Relaxed structures: P2/c GdTaO4(001) on Amm2 BaTiO3(010)

3 cells of GdTaO4(001) on 4 of BaTiO3(010), with [010] along [001]; the film is strained by +4.1% and +3.0% in the plane and −2.2% along its normal. The learned potential PET-MAD placed the film on the substrate, for up to three pairs of terminations. DFT then relaxed up to 6 Å on each side of the interface, with the rest of the substrate held and the rest of the film rigid, and the same atoms of each slab alone.

The strained slab of P2/c GdTaO4(001) alone (21 Gd, 84 O and 21 Ta atoms), relaxed in r2SCAN+rVV10:
126
Lattice="0 5.6833 0 -15.8863 0 0 0 0 32" pbc="T T F"
O -6.565 3.215 7.086
O -12.798 3.832 7.137
O -1.963 3.461 7.155
O -9.354 3.626 7.173
O -3.95 0.126 7.363
O -14.76 0.485 7.383
Ta -7.814 4.059 8.136
Gd -5.433 1.646 8.158
Gd -11.032 2.624 8.24
Ta -2.816 4.653 8.249
Ta -13.576 5.052 8.24
Gd -0.34 2.059 8.264
O -6.924 0.018 8.643
O -12.149 0.536 8.761
O -1.536 0.246 8.897
O -4.204 3.802 9.399
O -14.853 4.002 9.393
O -7.056 2.996 9.603
O -1.754 3.275 9.733
O -12.364 3.588 9.707
O -9.357 4.023 9.713
O -9.779 1.392 9.906
O -14.947 1.362 10.033
O -4.38 1.185 10.086
Gd -11.108 5.303 10.703
Ta -3.208 2.51 10.826
Ta -13.767 2.658 10.79
Gd -5.89 5.056 10.831
Gd -0.572 5.101 10.83
Ta -8.584 2.482 10.857
O -7.314 1.224 11.542
O -12.564 1.393 11.493
O -2.007 1.264 11.573
O -15.151 3.241 12.086
O -4.583 3.23 12.084
O -12.787 4.03 12.134
O -7.477 3.964 12.113
O -2.207 3.953 12.141
O -9.809 3.115 12.242
O -15.366 0.201 12.661
O -10.07 0.201 12.661
O -4.775 0.201 12.661
Gd -11.484 2.085 13.411
Gd -6.188 2.085 13.411
Gd -0.893 2.085 13.411
Ta -14.132 4.67 13.408
Ta -8.837 4.67 13.408
Ta -3.542 4.67 13.408
O -12.894 0.2 14.153
O -7.599 0.2 14.153
O -2.303 0.2 14.153
O -13.101 3.209 14.678
O -7.805 3.209 14.678
O -2.51 3.209 14.678
O -15.478 3.99 14.729
O -10.183 3.99 14.729
O -4.887 3.99 14.729
O -15.685 1.315 15.25
O -10.389 1.315 15.25
O -5.094 1.315 15.25
Ta -14.448 2.528 15.997
Ta -9.152 2.528 15.997
Ta -3.857 2.528 15.997
Gd -11.803 5.113 15.995
Gd -6.508 5.113 15.995
Gd -1.212 5.113 15.995
O -13.212 1.314 16.741
O -7.916 1.314 16.741
O -2.621 1.314 16.741
O -15.793 3.206 17.319
O -10.498 3.206 17.319
O -5.202 3.206 17.319
O -13.418 3.991 17.264
O -8.123 3.991 17.264
O -2.828 3.991 17.264
O -10.708 0.201 17.836
O -5.412 0.201 17.836
O -0.117 0.201 17.836
Gd -12.121 2.085 18.586
Gd -6.826 2.085 18.586
Gd -1.53 2.085 18.586
Ta -14.77 4.67 18.582
Ta -9.475 4.67 18.582
Ta -4.179 4.67 18.582
O -13.532 0.2 19.328
O -8.236 0.2 19.328
O -2.941 0.2 19.328
O -13.746 3.227 19.876
O -8.451 3.227 19.876
O -3.155 3.227 19.876
O -10.824 3.97 19.854
O -5.529 3.97 19.854
O -0.233 3.97 19.854
O -10.996 1.274 20.377
O -5.7 1.274 20.377
O -0.405 1.274 20.377
Ta -15.127 2.514 21.151
Ta -9.831 2.514 21.151
Ta -4.536 2.514 21.151
Gd -12.425 5.08 21.171
Gd -7.13 5.08 21.171
Gd -1.834 5.08 21.171
O -13.871 1.276 21.889
O -8.575 1.276 21.889
O -3.28 1.276 21.889
O -11.192 3.283 22.293
O -5.897 3.283 22.293
O -0.601 3.283 22.293
O -13.963 3.898 22.593
O -8.668 3.898 22.593
O -3.372 3.898 22.593
O -11.405 0.323 23.015
O -6.109 0.323 23.015
O -0.814 0.323 23.015
Gd -12.685 2.033 23.598
Gd -7.39 2.033 23.598
Gd -2.094 2.033 23.598
Ta -15.264 4.915 23.719
Ta -9.968 4.915 23.719
Ta -4.673 4.915 23.719
O -14.131 0.473 24.504
O -8.835 0.473 24.504
O -3.54 0.473 24.504
O -10.688 3.759 24.886
O -5.393 3.759 24.886
O -0.098 3.759 24.886
